Relaxed structures from a DFT study of Sn(NMe2)4 adsorbed on bare Ir(111)

They can include metastable forms and reference structures, such as a clean host or a free molecule. Learned potentials proposed many of the starting structures, and made any amorphous part.

A slab (C8H24Ir64N4Sn), relaxed in r2SCAN+rVV10 with the first 32 atoms held:
101
Lattice="10.8437 0 0 -5.4218 9.3909 0 0 0 31" pbc="T T F"
Ir 0 1.565 5
Ir 2.711 1.565 5
Ir 5.422 1.565 5
Ir 8.133 1.565 5
Ir -1.355 3.913 5
Ir 1.355 3.913 5
Ir 4.066 3.913 5
Ir 6.777 3.913 5
Ir -2.711 6.261 5
Ir 0 6.261 5
Ir 2.711 6.261 5
Ir 5.422 6.261 5
Ir -4.066 8.608 5
Ir -1.355 8.608 5
Ir 1.355 8.608 5
Ir 4.066 8.608 5
Ir 1.355 0.783 7.213
Ir 4.066 0.783 7.213
Ir 6.777 0.783 7.213
Ir 9.488 0.783 7.213
Ir 0 3.13 7.213
Ir 2.711 3.13 7.213
Ir 5.422 3.13 7.213
Ir 8.133 3.13 7.213
Ir -1.355 5.478 7.213
Ir 1.355 5.478 7.213
Ir 4.066 5.478 7.213
Ir 6.777 5.478 7.213
Ir -2.711 7.826 7.213
Ir 0 7.826 7.213
Ir 2.711 7.826 7.213
Ir 5.422 7.826 7.213
Ir 0.009 0 9.389
Ir 8.14 0.003 9.385
Ir 4.075 2.347 9.383
Ir -1.352 2.361 9.393
Ir 1.357 2.35 9.385
Ir 6.785 2.363 9.408
Ir -2.708 4.689 9.431
Ir -0.001 4.706 9.409
Ir 2.712 4.694 9.389
Ir 5.442 4.686 9.411
Ir -4.051 7.029 9.395
Ir -1.343 7.026 9.411
Ir 1.34 7.027 9.408
Ir 4.076 7.037 9.388
Ir -2.703 9.382 9.386
Ir 0.007 9.383 9.384
Ir 5.405 1.552 11.547
Ir 1.375 8.626 11.546
Ir 8.153 1.543 11.552
Ir 0.01 1.562 11.559
Ir 2.712 1.561 11.558
Ir -1.341 3.895 11.602
Ir 1.369 3.891 11.554
Ir 4.048 3.898 11.553
Ir -2.724 6.277 11.604
Ir 2.741 6.265 11.553
Ir 5.417 6.285 11.553
Ir -4.064 8.614 11.559
Ir -1.359 8.627 11.553
Ir 4.071 8.611 11.561
Ir 6.757 3.888 11.689
Ir 0.044 6.286 11.696
N 6.769 3.874 13.802
N 0.042 6.309 13.805
H 7.627 1.951 14.013
H 4.68 4.161 14.029
Sn -2.016 5.089 14.01
H 2.135 6.025 14.006
H -0.826 8.227 14.013
H -1.137 2.09 14.138
H 1.159 4.539 14.1
H 5.657 5.649 14.092
H -2.907 8.086 14.132
H 5.863 1.992 14.174
H 0.94 8.199 14.159
C 6.793 2.542 14.401
C 5.637 4.591 14.379
C 1.182 5.599 14.376
C 0.015 7.643 14.397
H 0.355 2.431 15.008
H -4.388 7.744 15.02
C -0.746 2.45 15.09
C -3.286 7.729 15.091
N -1.256 3.761 15.416
N -2.767 6.422 15.417
H 6.903 2.627 15.49
H 5.66 4.513 15.471
H 1.175 5.691 15.466
H -0.085 7.564 15.487
H 9.819 1.725 15.87
H -3.002 8.46 15.864
C -0.655 4.259 16.634
C -3.355 5.929 16.644
H 0.43 4.076 16.662
H 6.404 6.107 16.682
H 7.666 4.86 16.771
H -0.826 5.329 16.756
H -1.083 3.75 17.512
H -2.92 6.444 17.515

A slab (C8H24Ir64N4Sn), relaxed in r2SCAN+rVV10 with the first 32 atoms held:
101
Lattice="10.8437 0 0 -5.4218 9.3909 0 0 0 31" pbc="T T F"
Ir 0 1.565 5
Ir 2.711 1.565 5
Ir 5.422 1.565 5
Ir 8.133 1.565 5
Ir -1.355 3.913 5
Ir 1.355 3.913 5
Ir 4.066 3.913 5
Ir 6.777 3.913 5
Ir -2.711 6.261 5
Ir 0 6.261 5
Ir 2.711 6.261 5
Ir 5.422 6.261 5
Ir -4.066 8.608 5
Ir -1.355 8.608 5
Ir 1.355 8.608 5
Ir 4.066 8.608 5
Ir 1.355 0.783 7.213
Ir 4.066 0.783 7.213
Ir 6.777 0.783 7.213
Ir 9.488 0.783 7.213
Ir 0 3.13 7.213
Ir 2.711 3.13 7.213
Ir 5.422 3.13 7.213
Ir 8.133 3.13 7.213
Ir -1.355 5.478 7.213
Ir 1.355 5.478 7.213
Ir 4.066 5.478 7.213
Ir 6.777 5.478 7.213
Ir -2.711 7.826 7.213
Ir 0 7.826 7.213
Ir 2.711 7.826 7.213
Ir 5.422 7.826 7.213
Ir 2.705 0 9.377
Ir -1.339 2.346 9.431
Ir 4.059 2.341 9.375
Ir 6.792 2.337 9.38
Ir 1.348 2.35 9.421
Ir -2.689 4.684 9.403
Ir 2.703 4.685 9.394
Ir 5.424 4.696 9.37
Ir -1.345 7.032 9.379
Ir 1.364 7.036 9.378
Ir -4.064 7.052 9.384
Ir 4.072 7.074 9.411
Ir 0.007 9.386 9.376
Ir 2.725 9.388 9.399
Ir 5.405 9.386 9.435
Ir 0.004 4.668 9.454
Ir 2.748 1.537 11.549
Ir 5.423 1.556 11.548
Ir 8.098 1.559 11.546
Ir 4.1 3.912 11.535
Ir 6.747 3.911 11.536
Ir 5.443 6.228 11.542
Ir -2.713 6.285 11.548
Ir 2.704 6.267 11.532
Ir 1.33 8.601 11.547
Ir 0.001 1.544 11.622
Ir 0 6.287 11.552
Ir -4.028 8.598 11.558
Ir -1.348 8.608 11.555
Ir -1.431 3.948 11.712
Ir 1.445 3.943 11.706
Ir 4.089 8.567 11.781
N 4.022 8.366 13.716
N -1.656 3.89 13.926
N 1.665 3.912 13.884
H 7.971 2.149 14.039
Sn 0.007 2.5 13.976
H 2.136 9.237 13.993
H 2.85 2.147 14.065
H 3.764 3.659 14.094
H 7.084 3.675 14.11
H 0.929 5.888 14.102
H 5.011 6.546 14.098
H 6.04 7.968 14.14
H -0.897 5.857 14.161
H -2.641 5.711 14.264
H 2.661 5.706 14.313
C 2.825 3.184 14.421
C 8.008 3.17 14.432
C 5.037 7.611 14.406
C -1.694 5.224 14.537
C 1.689 5.233 14.517
C 2.935 8.774 14.576
H 2.516 7.912 15.114
H 8.721 0.102 15.327
H 1.263 0.212 15.396
H 8.032 3.133 15.529
H 2.787 3.19 15.519
H 4.898 7.671 15.491
H 1.562 5.143 15.605
H -1.64 5.159 15.631
N 0.044 1.842 15.928
C 1.017 0.822 16.267
H 1.959 1.247 16.651
H -0.849 3.566 16.733
H 0.622 0.154 17.046
C -0.13 2.792 17.005
H 0.809 3.289 17.302
H -0.519 2.284 17.899

The free adsorbate (C8H24N4Sn), relaxed in r2SCAN+rVV10:
37
C8H24N4Sn
Sn -0.038 0.026 0.061
C 2.238 -0.891 1.806
N 0.869 -1.161 1.424
C 0.478 -2.537 1.629
H 2.969 -1.495 1.244
H 2.39 -1.109 2.872
H 2.484 0.161 1.651
H -0.548 -2.696 1.295
H 0.53 -2.794 2.697
H 1.125 -3.251 1.094
C -0.845 -2.322 -1.682
N -1.331 -1.187 -0.926
C -2.525 -0.601 -1.499
H -1.586 -3.133 -1.67
H 0.076 -2.713 -1.245
H -0.644 -2.085 -2.74
H -2.381 -0.239 -2.53
H -3.335 -1.342 -1.524
H -2.866 0.239 -0.89
C 2.014 2.139 -0.624
N 1.183 1.088 -1.174
C 1.817 0.397 -2.277
H 2.184 2.92 -1.379
H 1.523 2.605 0.233
H 3.005 1.783 -0.3
H 1.157 -0.375 -2.678
H 2.773 -0.079 -2.003
H 2.031 1.102 -3.092
C -1.683 1.186 2.295
N -0.975 1.496 1.073
C -1.512 2.645 0.376
H -1.23 0.323 2.786
H -2.751 0.969 2.129
H -1.629 2.033 2.993
H -0.971 2.814 -0.557
H -1.41 3.548 0.993
H -2.583 2.539 0.135

A slab (C8H24Ir64N4Sn), relaxed in rev-vdW-DF2 with the first 32 atoms held:
101
Lattice="10.9141 0 0 -5.4571 9.4519 0 0 0 31.2015" pbc="T T F"
Ir 0 1.575 5.032
Ir 2.729 1.575 5.032
Ir 5.457 1.575 5.032
Ir 8.186 1.575 5.032
Ir -1.364 3.938 5.032
Ir 1.364 3.938 5.032
Ir 4.092 3.938 5.032
Ir 6.821 3.938 5.032
Ir -2.729 6.302 5.032
Ir 0 6.302 5.032
Ir 2.729 6.302 5.032
Ir 5.457 6.302 5.032
Ir -4.092 8.664 5.032
Ir -1.364 8.664 5.032
Ir 1.364 8.664 5.032
Ir 4.092 8.664 5.032
Ir 1.364 0.788 7.26
Ir 4.092 0.788 7.26
Ir 6.821 0.788 7.26
Ir 9.55 0.788 7.26
Ir 0 3.15 7.26
Ir 2.729 3.15 7.26
Ir 5.457 3.15 7.26
Ir 8.186 3.15 7.26
Ir -1.364 5.514 7.26
Ir 1.364 5.514 7.26
Ir 4.092 5.514 7.26
Ir 6.821 5.514 7.26
Ir -2.729 7.877 7.26
Ir 0 7.877 7.26
Ir 2.729 7.877 7.26
Ir 5.457 7.877 7.26
Ir 0.007 0 9.448
Ir 8.192 0.003 9.444
Ir 1.365 2.366 9.445
Ir 4.099 2.363 9.444
Ir 2.728 4.725 9.448
Ir 4.102 7.084 9.447
Ir -2.722 9.444 9.446
Ir 0.006 9.445 9.445
Ir -1.362 2.378 9.455
Ir 6.828 2.379 9.47
Ir -0.003 4.738 9.472
Ir 5.476 4.717 9.472
Ir 8.186 4.72 9.493
Ir -4.077 7.076 9.457
Ir -1.352 7.071 9.474
Ir 1.348 7.074 9.47
Ir 0.009 1.571 11.634
Ir 2.728 1.571 11.634
Ir 5.437 1.561 11.621
Ir 8.205 1.554 11.627
Ir 1.376 3.916 11.628
Ir 4.07 3.924 11.628
Ir 2.759 6.307 11.627
Ir 5.45 6.327 11.627
Ir -4.092 8.671 11.634
Ir -1.37 8.684 11.628
Ir 1.384 8.684 11.621
Ir 4.097 8.668 11.636
Ir -1.352 3.921 11.678
Ir -2.742 6.318 11.68
Ir 6.794 3.912 11.767
Ir 0.045 6.328 11.775
N 6.786 3.896 13.889
N 0.054 6.348 13.893
H 7.645 1.965 14.108
H 4.691 4.203 14.114
Sn -2.037 5.12 14.115
H 2.151 6.044 14.105
H -0.816 8.275 14.108
H -1.164 2.122 14.232
H 1.157 4.555 14.174
H 5.685 5.693 14.164
H -2.921 8.116 14.235
H 5.868 2.01 14.264
H 0.962 8.241 14.259
C 6.806 2.563 14.496
C 5.659 4.63 14.465
C 1.185 5.619 14.467
C 0.028 7.683 14.496
H 0.321 2.421 15.155
C -0.79 2.46 15.208
H -4.402 7.807 15.164
C -3.29 7.776 15.213
N -1.283 3.777 15.546
H 6.909 2.652 15.594
H 5.681 4.559 15.566
H 1.171 5.699 15.567
N -2.785 6.463 15.55
H -0.072 7.597 15.594
H 9.81 1.719 15.973
H -2.978 8.52 15.976
H 0.42 4.088 16.788
C -0.674 4.269 16.766
C -3.386 5.97 16.774
H 6.434 6.147 16.801
H 7.709 4.894 16.908
H -0.851 5.344 16.901
H -1.098 3.745 17.649
H -2.959 6.495 17.654

A slab (C8H24Ir64N4Sn), relaxed in vdW-DF2 with the first 32 atoms held:
101
Lattice="11.2731 0 0 -5.6365 9.7628 0 0 0 32.2276" pbc="T T F"
Ir 0 1.627 5.198
Ir 2.818 1.627 5.198
Ir 5.637 1.627 5.198
Ir 8.455 1.627 5.198
Ir -1.409 4.068 5.198
Ir 1.409 4.068 5.198
Ir 4.227 4.068 5.198
Ir 7.045 4.068 5.198
Ir -2.818 6.509 5.198
Ir 0 6.509 5.198
Ir 2.818 6.509 5.198
Ir 5.637 6.509 5.198
Ir -4.227 8.949 5.198
Ir -1.409 8.949 5.198
Ir 1.409 8.949 5.198
Ir 4.227 8.949 5.198
Ir 1.409 0.814 7.499
Ir 4.227 0.814 7.499
Ir 7.045 0.814 7.499
Ir 9.864 0.814 7.499
Ir 0 3.254 7.499
Ir 2.818 3.254 7.499
Ir 5.637 3.254 7.499
Ir 8.455 3.254 7.499
Ir -1.409 5.695 7.499
Ir 1.409 5.695 7.499
Ir 4.227 5.695 7.499
Ir 7.045 5.695 7.499
Ir -2.818 8.136 7.499
Ir 0 8.136 7.499
Ir 2.818 8.136 7.499
Ir 5.637 8.136 7.499
Ir 8.459 0.007 9.746
Ir 1.404 2.446 9.747
Ir 4.232 2.442 9.744
Ir 4.236 7.319 9.748
Ir -2.815 9.753 9.748
Ir 0.003 9.756 9.747
Ir 0.005 0.003 9.75
Ir -1.41 2.469 9.768
Ir 7.051 2.465 9.78
Ir -0.01 4.9 9.787
Ir 2.813 4.884 9.751
Ir 5.656 4.872 9.782
Ir 8.45 4.875 9.811
Ir -4.205 7.304 9.768
Ir -1.397 7.3 9.787
Ir 1.384 7.304 9.78
Ir 0.008 1.623 12.013
Ir 2.813 1.622 12.013
Ir 5.608 1.608 11.994
Ir 8.477 1.603 12.002
Ir 1.42 4.04 12.003
Ir 4.191 4.05 12
Ir 2.857 6.517 11.998
Ir 5.627 6.543 12.001
Ir -4.229 8.959 12.012
Ir -1.42 8.974 12.004
Ir 1.43 8.978 11.993
Ir 4.23 8.956 12.014
Ir -1.405 4.055 12.078
Ir -2.834 6.525 12.076
Ir 6.992 4.03 12.206
Ir 0.072 6.548 12.219
N 6.988 4.036 14.395
N 0.077 6.548 14.397
H 7.791 2.073 14.638
Sn -2.103 5.273 14.65
H -0.755 8.498 14.639
H 4.894 4.387 14.69
H 1.177 4.743 14.688
H 5.899 5.851 14.68
H 2.174 6.212 14.679
H 6.035 2.168 14.841
H 9.931 2.198 14.82
H -2.894 8.341 14.821
H 1.003 8.43 14.842
C 6.985 2.69 15.031
C 5.865 4.806 14.994
C 1.207 5.791 14.994
C 0.061 7.894 15.032
H 0.211 2.531 15.591
H -4.425 8.004 15.632
C -0.883 2.547 15.742
C -3.328 7.994 15.756
H 7.119 2.799 16.113
N -1.385 3.872 16.126
H 5.926 4.756 16.085
H 1.154 5.85 16.086
N -2.811 6.673 16.132
H -0.073 7.783 16.115
H 10.16 1.82 16.536
H -3.082 8.726 16.541
H 0.384 4.193 17.296
C -0.704 4.351 17.338
H 6.719 6.346 17.339
C -3.464 6.192 17.358
H 8.003 5.134 17.525
H -0.892 5.409 17.509
H -1.074 3.794 18.213
H -3.078 6.749 18.226

A slab (C8H24Ir64N4Sn), relaxed in rev-vdW-DF2 with the first 32 atoms held:
101
Lattice="10.9141 0 0 -5.4571 9.4519 0 0 0 31.2015" pbc="T T F"
Ir 0 1.575 5.032
Ir 2.729 1.575 5.032
Ir 5.457 1.575 5.032
Ir 8.186 1.575 5.032
Ir -1.364 3.938 5.032
Ir 1.364 3.938 5.032
Ir 4.092 3.938 5.032
Ir 6.821 3.938 5.032
Ir -2.729 6.302 5.032
Ir 0 6.302 5.032
Ir 2.729 6.302 5.032
Ir 5.457 6.302 5.032
Ir -4.092 8.664 5.032
Ir -1.364 8.664 5.032
Ir 1.364 8.664 5.032
Ir 4.092 8.664 5.032
Ir 1.364 0.788 7.26
Ir 4.092 0.788 7.26
Ir 6.821 0.788 7.26
Ir 9.55 0.788 7.26
Ir 0 3.15 7.26
Ir 2.729 3.15 7.26
Ir 5.457 3.15 7.26
Ir 8.186 3.15 7.26
Ir -1.364 5.514 7.26
Ir 1.364 5.514 7.26
Ir 4.092 5.514 7.26
Ir 6.821 5.514 7.26
Ir -2.729 7.877 7.26
Ir 0 7.877 7.26
Ir 2.729 7.877 7.26
Ir 5.457 7.877 7.26
Ir 2.722 0.001 9.438
Ir 4.086 2.357 9.436
Ir 6.835 2.353 9.44
Ir 5.459 4.727 9.429
Ir -4.091 7.098 9.444
Ir -1.355 7.079 9.44
Ir 1.371 7.082 9.439
Ir 0.005 9.448 9.438
Ir -1.349 2.364 9.492
Ir 1.356 2.366 9.483
Ir -2.706 4.715 9.464
Ir 0.003 4.699 9.517
Ir 2.719 4.716 9.456
Ir 4.098 7.12 9.471
Ir 2.743 9.448 9.461
Ir 5.439 9.449 9.499
Ir 2.765 1.547 11.624
Ir 5.457 1.567 11.623
Ir 8.15 1.569 11.62
Ir 4.127 3.938 11.608
Ir 6.789 3.938 11.609
Ir -2.732 6.326 11.623
Ir 0 6.327 11.628
Ir 2.721 6.308 11.607
Ir 5.477 6.271 11.616
Ir -4.054 8.655 11.634
Ir -1.358 8.664 11.631
Ir 1.338 8.658 11.623
Ir 0 1.559 11.696
Ir -1.442 3.975 11.787
Ir 1.454 3.968 11.783
Ir 4.111 8.626 11.854
N 4.053 8.424 13.802
N -1.673 3.913 14.012
N 1.684 3.927 13.974
H 2.878 2.154 14.136
H 8.004 2.174 14.114
Sn 0.004 2.495 14.089
H 5.114 6.627 14.137
H 2.147 9.274 14.085
H 3.795 3.679 14.165
H 7.125 3.719 14.18
H -0.886 5.878 14.249
H 0.933 5.907 14.207
H 6.091 8.096 14.244
H 2.681 5.733 14.407
H -2.643 5.751 14.367
C 2.854 3.196 14.501
C 8.049 3.201 14.512
C 5.091 7.688 14.487
C -1.692 5.248 14.632
C 1.706 5.25 14.616
C 2.97 8.839 14.672
H 2.574 7.977 15.244
H 8.792 0.137 15.404
H 1.296 0.233 15.566
H 2.827 3.198 15.607
H 8.061 3.164 15.618
H 4.935 7.705 15.579
H -1.629 5.177 15.733
H 1.587 5.152 15.712
N 0.021 1.842 16.075
C 1.03 0.857 16.431
H 1.968 1.317 16.812
H -0.955 3.538 16.87
C -0.193 2.798 17.146
H 0.651 0.187 17.229
H 0.73 3.347 17.439
H -0.555 2.274 18.053

A slab (C8H24Ir64N4Sn), relaxed in vdW-DF2 with the first 32 atoms held:
101
Lattice="11.2731 0 0 -5.6365 9.7628 0 0 0 32.2276" pbc="T T F"
Ir 0 1.627 5.198
Ir 2.818 1.627 5.198
Ir 5.637 1.627 5.198
Ir 8.455 1.627 5.198
Ir -1.409 4.068 5.198
Ir 1.409 4.068 5.198
Ir 4.227 4.068 5.198
Ir 7.045 4.068 5.198
Ir -2.818 6.509 5.198
Ir 0 6.509 5.198
Ir 2.818 6.509 5.198
Ir 5.637 6.509 5.198
Ir -4.227 8.949 5.198
Ir -1.409 8.949 5.198
Ir 1.409 8.949 5.198
Ir 4.227 8.949 5.198
Ir 1.409 0.814 7.499
Ir 4.227 0.814 7.499
Ir 7.045 0.814 7.499
Ir 9.864 0.814 7.499
Ir 0 3.254 7.499
Ir 2.818 3.254 7.499
Ir 5.637 3.254 7.499
Ir 8.455 3.254 7.499
Ir -1.409 5.695 7.499
Ir 1.409 5.695 7.499
Ir 4.227 5.695 7.499
Ir 7.045 5.695 7.499
Ir -2.818 8.136 7.499
Ir 0 8.136 7.499
Ir 2.818 8.136 7.499
Ir 5.637 8.136 7.499
Ir 2.804 0.005 9.739
Ir 4.213 2.436 9.735
Ir 7.058 2.431 9.737
Ir 5.634 4.888 9.729
Ir -4.231 7.337 9.746
Ir -1.402 7.309 9.741
Ir 1.416 7.315 9.742
Ir 0.003 9.759 9.739
Ir 8.467 0.001 9.76
Ir 11.244 0.002 9.822
Ir -1.393 2.44 9.806
Ir 1.392 2.447 9.798
Ir -0.001 4.847 9.841
Ir -2.793 4.87 9.774
Ir 2.801 4.873 9.767
Ir 4.231 7.37 9.786
Ir 2.862 1.594 11.994
Ir 5.633 1.62 11.998
Ir 8.405 1.613 11.987
Ir 4.271 4.07 11.977
Ir 7.003 4.068 11.981
Ir -2.823 6.54 12.001
Ir -0.004 6.542 12.006
Ir 2.806 6.528 11.985
Ir 5.661 6.475 11.991
Ir -4.185 8.937 12.013
Ir -1.406 8.949 12.011
Ir 1.375 8.945 11.998
Ir -0.004 1.608 12.1
Ir -1.517 4.109 12.201
Ir 1.531 4.107 12.201
Ir 4.254 8.887 12.361
N 4.183 8.762 14.347
N -1.724 3.987 14.521
N 1.732 4.031 14.481
H 8.296 2.251 14.635
Sn 0.011 2.537 14.591
H 2.265 9.631 14.595
H 2.985 2.292 14.658
H 3.853 3.829 14.729
H 0.932 5.997 14.731
H 6.179 8.151 14.72
H 7.43 3.785 14.761
H -0.939 5.959 14.78
C 2.93 3.318 15.029
C 8.349 3.259 15.045
H -2.68 5.828 14.973
H 2.664 5.866 15.001
H 4.964 6.907 15.042
C 5.174 7.986 15.111
C -1.725 5.329 15.177
C 1.702 5.362 15.152
C 3.015 9.1 15.177
H 2.552 8.19 15.586
H 3.335 9.727 16.021
H 1.282 0.238 16.121
H 8.397 3.197 16.14
H 2.879 3.302 16.126
H 1.538 5.244 16.232
H 5.141 8.277 16.166
H -1.609 5.233 16.264
N 0.017 1.862 16.637
C 1.07 0.887 16.973
H 2.017 1.361 17.28
H -0.939 3.563 17.466
C -0.149 2.852 17.712
H 0.738 0.252 17.808
H 0.771 3.421 17.935
H -0.442 2.34 18.64
